Relaxed crystal structures

Ti3PN (Cmcm), relaxed in r2SCAN:
{"group": "Cmcm", "cell": {"a": 3.195, "b": 10.114, "c": 7.788}, "sites": [["Ti", "4c", 0, 0.0592, 0.25], ["Ti", "8f", 0, 0.366, 0.0545], ["P", "4c", 0, 0.7441, 0.25], ["N", "4a", 0, 0, 0]]}

Hf3HgN (Cmcm), relaxed in r2SCAN:
{"group": "Cmcm", "cell": {"a": 3.333, "b": 11.588, "c": 9.005}, "sites": [["Hf", "4c", 0, 0.0367, 0.25], ["Hf", "8f", 0, 0.3762, 0.0406], ["Hg", "4c", 0, 0.7468, 0.25], ["N", "4a", 0, 0, 0]]}

Nb3PN (Cmcm), relaxed in r2SCAN:
{"group": "Cmcm", "cell": {"a": 3.322, "b": 10.471, "c": 7.931}, "sites": [["Nb", "4c", 0, 0.0738, 0.25], ["Nb", "8f", 0, 0.3624, 0.0549], ["P", "4c", 0, 0.7505, 0.25], ["N", "4a", 0, 0, 0]]}

Nb3AlN (Cmcm), relaxed in r2SCAN:
{"group": "Cmcm", "cell": {"a": 3.252, "b": 10.704, "c": 8.433}, "sites": [["Nb", "4c", 0, 0.0429, 0.25], ["Nb", "8f", 0, 0.3676, 0.0477], ["Al", "4c", 0, 0.7439, 0.25], ["N", "4a", 0, 0, 0]]}
